Relaxed structures: P42/mnm SnO2(100) on R-3c TeO3(01-12)

5 cells of SnO2(100) on 3 of TeO3(01-12), with [010] along [2-1-10]; the film is strained by +2.8% and −3.0% in the plane and −0.2% along its normal. The learned potential PET-MAD placed the film on the substrate, for up to three pairs of terminations. DFT then relaxed up to 6 Å on each side of the interface, with the rest of the substrate held and the rest of the film rigid, and the same atoms of each slab alone.

The interface (188 O, 40 Sn and 36 Te atoms), relaxed in r2SCAN+rVV10:
264
Lattice="4.883 0 0 0 15.5434 0 0 0 53.76" pbc="T T F"
O 1.808 4.127 6.55
O 1.808 9.308 6.55
O 1.808 14.489 6.55
O 3.468 2.418 7.722
O 3.468 7.599 7.722
O 3.468 12.78 7.722
O 4.136 5.045 7.824
O 4.136 10.226 7.824
O 4.136 15.407 7.824
Te 2.454 4.055 8.225
Te 2.454 9.236 8.225
Te 2.454 14.417 8.225
Te 4.869 1.45 8.574
Te 4.869 6.631 8.574
Te 4.869 11.812 8.574
O 1.648 0.573 8.859
O 1.648 5.754 8.859
O 1.648 10.935 8.859
O 0.911 3.06 8.954
O 0.911 8.241 8.954
O 0.911 13.422 8.954
O 3.135 3.898 10.092
O 3.135 9.079 10.092
O 3.135 14.26 10.092
O 4.087 1.294 10.258
O 4.087 6.475 10.258
O 4.087 11.656 10.258
O 1.568 2.102 11.433
O 0.856 4.711 11.417
O 1.568 7.283 11.433
O 0.856 9.892 11.417
O 1.568 12.464 11.433
O 0.856 15.073 11.417
Te 2.444 3.747 11.927
Te 2.444 8.928 11.927
Te 2.444 14.109 11.927
Te 0.004 1.151 12.006
Te 0.004 6.332 12.006
Te 0.004 11.513 12.006
O 3.319 0.186 12.482
O 4.005 2.777 12.482
O 3.319 5.367 12.482
O 4.005 7.958 12.482
O 3.319 10.549 12.482
O 4.005 13.139 12.482
O 0.686 1.013 13.757
O 1.755 3.604 13.757
O 0.686 6.194 13.757
O 1.755 8.785 13.757
O 0.686 11.376 13.757
O 1.755 13.966 13.757
O 3.319 1.84 15.032
O 4.005 4.431 15.032
O 3.319 7.021 15.032
O 4.005 9.612 15.032
O 3.319 12.203 15.032
O 4.005 14.793 15.032
Te 0 0.869 15.531
Te 2.442 3.459 15.531
Te 0 6.05 15.531
Te 2.442 8.64 15.531
Te 0 11.231 15.531
Te 2.442 13.821 15.531
O 0.877 2.487 16.03
O 1.564 5.078 16.03
O 0.877 7.668 16.03
O 1.564 10.259 16.03
O 0.877 12.85 16.03
O 1.564 15.44 16.03
O 4.196 0.724 17.305
O 3.128 3.314 17.305
O 4.196 5.905 17.305
O 3.128 8.495 17.305
O 4.196 11.086 17.305
O 3.128 13.677 17.305
O 1.564 1.551 18.58
O 0.877 4.141 18.58
O 1.564 6.732 18.58
O 0.877 9.323 18.58
O 1.564 11.913 18.58
O 0.877 14.504 18.58
Te 0 0.579 19.079
Te 2.442 3.17 19.079
Te 0 5.76 19.079
Te 2.442 8.351 19.079
Te 0 10.941 19.079
Te 2.442 13.532 19.079
O 4.005 2.198 19.578
O 3.319 4.788 19.578
O 4.005 7.379 19.578
O 3.319 9.97 19.578
O 4.005 12.56 19.578
O 3.319 15.151 19.578
O 0.686 0.434 20.853
O 1.755 3.025 20.853
O 0.686 5.615 20.853
O 1.755 8.206 20.853
O 0.686 10.797 20.853
O 1.755 13.387 20.853
O 3.319 1.261 22.128
O 4.005 3.852 22.128
O 3.319 6.442 22.128
O 4.005 9.033 22.128
O 3.319 11.624 22.128
O 4.005 14.214 22.128
Te 0 0.296 22.622
Te 2.441 2.881 22.626
Te 0.001 5.468 22.638
Te 2.438 8.058 22.633
Te 2.442 13.248 22.637
Te 0.001 10.653 22.651
O 0.865 1.921 23.119
O 1.572 4.506 23.14
O 0.87 7.098 23.142
O 1.564 14.866 23.142
O 1.568 9.683 23.159
O 0.878 12.272 23.159
O 4.177 0.136 24.378
O 3.133 2.723 24.384
O 4.196 5.333 24.418
O 3.132 7.925 24.411
O 3.12 13.086 24.423
O 4.217 10.527 24.464
O 1.576 0.94 25.576
O 0.858 3.524 25.682
O 1.55 6.155 25.705
O 0.82 13.905 25.703
O 0.854 8.737 25.784
O 1.561 11.388 25.86
Te 0.003 0.034 26.145
Te 2.43 2.552 26.155
Te 4.865 5.145 26.212
Te 2.44 7.75 26.182
Te 2.439 13.031 26.21
Te 4.851 10.38 26.28
O 4.054 1.669 26.618
O 3.256 4.186 26.609
O 3.243 14.701 26.578
O 3.985 6.778 26.72
O 3.28 9.366 26.702
O 3.97 12.046 26.776
O 1.865 2.008 27.916
O 0.499 4.966 27.978
O 0.266 15.376 27.995
O 1.973 7.576 28.122
O 0.476 10.291 28.069
O 2.003 13.317 28.155
O 2.816 10.565 29.034
O 2.811 4.473 29.108
Sn 1.567 5.944 29.445
Sn 1.522 15.174 29.439
Sn 1.579 9.097 29.468
Sn 1.597 3.003 29.594
Sn 1.563 11.969 29.561
O 0.704 1.291 30.341
O 0.542 7.513 30.264
O 0.612 13.627 30.36
O 0.556 4.434 30.529
O 0.595 10.55 30.601
O 3.141 15.246 30.684
O 3.065 2.73 30.972
O 2.966 6.063 31.044
O 2.99 8.947 31.022
O 3.012 12.227 30.998
Sn 3.908 4.412 31.825
Sn 4.042 1.269 31.856
Sn 4.031 7.495 31.932
Sn 3.91 10.579 31.851
Sn 4.006 13.691 31.871
O 0.053 15.251 32.745
O 0.043 2.83 32.804
O 0.047 5.919 32.826
O 0.033 9.059 32.846
O 0.021 12.151 32.833
O 2.476 1.237 33.259
O 2.475 4.364 33.291
O 2.469 10.606 33.301
O 2.463 13.734 33.265
O 2.495 7.489 33.353
Sn 1.546 2.823 34.24
Sn 1.546 5.931 34.24
Sn 1.546 9.04 34.24
Sn 1.546 12.149 34.24
Sn 1.546 15.258 34.24
O 0.636 1.273 35.21
O 0.636 4.382 35.21
O 0.636 7.49 35.21
O 0.636 10.599 35.21
O 0.636 13.708 35.21
O 3.077 2.828 35.644
O 3.077 5.937 35.644
O 3.077 9.045 35.644
O 3.077 12.154 35.644
O 3.077 15.263 35.644
Sn 3.988 1.269 36.612
Sn 3.988 4.378 36.612
Sn 3.988 7.487 36.612
Sn 3.988 10.595 36.612
Sn 3.988 13.704 36.612
O 0.016 2.819 37.58
O 0.016 5.928 37.58
O 0.016 9.036 37.58
O 0.016 12.145 37.58
O 0.016 15.254 37.58
O 2.457 1.264 38.016
O 2.457 4.373 38.016
O 2.457 7.481 38.016
O 2.457 10.59 38.016
O 2.457 13.699 38.016
Sn 1.546 2.823 38.984
Sn 1.546 5.931 38.984
Sn 1.546 9.04 38.984
Sn 1.546 12.149 38.984
Sn 1.546 15.258 38.984
O 0.636 1.273 39.953
O 0.636 4.382 39.953
O 0.636 7.49 39.953
O 0.636 10.599 39.953
O 0.636 13.708 39.953
O 3.077 2.828 40.388
O 3.077 5.937 40.388
O 3.077 9.045 40.388
O 3.077 12.154 40.388
O 3.077 15.263 40.388
Sn 3.988 1.269 41.356
Sn 3.988 4.378 41.356
Sn 3.988 7.487 41.356
Sn 3.988 10.595 41.356
Sn 3.988 13.704 41.356
O 0.024 2.823 42.308
O 0.024 5.932 42.308
O 0.024 9.041 42.308
O 0.024 12.149 42.308
O 0.024 15.258 42.308
O 2.473 1.269 42.777
O 2.473 4.378 42.777
O 2.473 7.487 42.777
O 2.473 10.595 42.777
O 2.473 13.704 42.777
Sn 1.539 2.823 43.723
Sn 1.539 5.932 43.723
Sn 1.539 9.041 43.723
Sn 1.539 12.149 43.723
Sn 1.539 15.258 43.723
O 0.57 1.27 44.644
O 0.57 4.378 44.644
O 0.57 7.487 44.644
O 0.57 10.596 44.644
O 0.57 13.704 44.644
O 2.932 2.822 45.231
O 2.932 5.931 45.231
O 2.932 9.04 45.231
O 2.932 12.149 45.231
O 2.932 15.257 45.231
Sn 4.036 1.269 46.113
Sn 4.036 4.377 46.113
Sn 4.036 7.486 46.113
Sn 4.036 10.595 46.113
Sn 4.036 13.703 46.113
O 4.623 2.823 47.183
O 4.623 5.931 47.183
O 4.623 9.04 47.183
O 4.623 12.149 47.183
O 4.623 15.257 47.183

The strained slab of P42/mnm SnO2(100) alone (80 O and 40 Sn atoms), relaxed in r2SCAN+rVV10:
120
Lattice="4.883 0 0 0 15.5434 0 0 0 32" pbc="T T F"
O 2.186 1.263 6.626
O 2.186 4.371 6.626
O 2.186 7.48 6.626
O 2.186 10.589 6.626
O 2.186 13.697 6.626
Sn 1.594 2.817 7.694
Sn 1.594 5.926 7.694
Sn 1.594 9.034 7.694
Sn 1.594 12.143 7.694
Sn 1.594 15.252 7.694
O 0.479 1.263 8.569
O 0.479 4.371 8.569
O 0.479 7.48 8.569
O 0.479 10.589 8.569
O 0.479 13.697 8.569
O 3.005 2.817 9.161
O 3.005 5.925 9.161
O 3.005 9.034 9.161
O 3.005 12.143 9.161
O 3.005 15.251 9.161
Sn 3.978 1.262 10.08
Sn 3.978 4.371 10.08
Sn 3.978 7.48 10.08
Sn 3.978 10.588 10.08
Sn 3.978 13.697 10.08
O 0.031 2.817 11.024
O 0.031 5.926 11.024
O 0.031 9.034 11.024
O 0.031 12.143 11.024
O 0.031 15.251 11.024
O 2.465 1.262 11.495
O 2.465 4.37 11.495
O 2.465 7.479 11.495
O 2.465 10.588 11.495
O 2.465 13.696 11.495
Sn 1.541 2.815 12.445
Sn 1.541 5.924 12.445
Sn 1.541 9.033 12.445
Sn 1.541 12.142 12.445
Sn 1.541 15.25 12.445
O 0.631 1.266 13.415
O 0.631 4.374 13.415
O 0.631 7.483 13.415
O 0.631 10.592 13.415
O 0.631 13.701 13.415
O 3.072 2.821 13.849
O 3.072 5.929 13.849
O 3.072 9.038 13.849
O 3.072 12.147 13.849
O 3.072 15.255 13.849
Sn 3.982 1.262 14.817
Sn 3.982 4.371 14.817
Sn 3.982 7.479 14.817
Sn 3.982 10.588 14.817
Sn 3.982 13.697 14.817
O 0.011 2.812 15.785
O 0.011 5.92 15.785
O 0.011 9.029 15.785
O 0.011 12.138 15.785
O 0.011 15.246 15.785
O 2.452 1.257 16.221
O 2.452 4.365 16.221
O 2.452 7.474 16.221
O 2.452 10.583 16.221
O 2.452 13.692 16.221
Sn 1.541 2.815 17.189
Sn 1.541 5.924 17.189
Sn 1.541 9.033 17.189
Sn 1.541 12.142 17.189
Sn 1.541 15.25 17.189
O 0.631 1.266 18.158
O 0.631 4.374 18.158
O 0.631 7.483 18.158
O 0.631 10.592 18.158
O 0.631 13.701 18.158
O 3.072 2.821 18.592
O 3.072 5.929 18.592
O 3.072 9.038 18.592
O 3.072 12.147 18.592
O 3.072 15.255 18.592
Sn 3.982 1.262 19.56
Sn 3.982 4.371 19.56
Sn 3.982 7.479 19.56
Sn 3.982 10.588 19.56
Sn 3.982 13.697 19.56
O 0.019 2.816 20.513
O 0.019 5.925 20.513
O 0.019 9.034 20.513
O 0.019 12.142 20.513
O 0.019 15.251 20.513
O 2.468 1.262 20.982
O 2.468 4.371 20.982
O 2.468 7.479 20.982
O 2.468 10.588 20.982
O 2.468 13.697 20.982
Sn 1.534 2.816 21.928
Sn 1.534 5.925 21.928
Sn 1.534 9.033 21.928
Sn 1.534 12.142 21.928
Sn 1.534 15.251 21.928
O 0.565 1.262 22.849
O 0.565 4.371 22.849
O 0.565 7.48 22.849
O 0.565 10.588 22.849
O 0.565 13.697 22.849
O 2.927 2.815 23.436
O 2.927 5.924 23.436
O 2.927 9.033 23.436
O 2.927 12.141 23.436
O 2.927 15.25 23.436
Sn 4.031 1.261 24.317
Sn 4.031 4.37 24.317
Sn 4.031 7.479 24.317
Sn 4.031 10.587 24.317
Sn 4.031 13.696 24.317
O 4.618 2.815 25.388
O 4.618 5.924 25.388
O 4.618 9.033 25.388
O 4.618 12.142 25.388
O 4.618 15.25 25.388
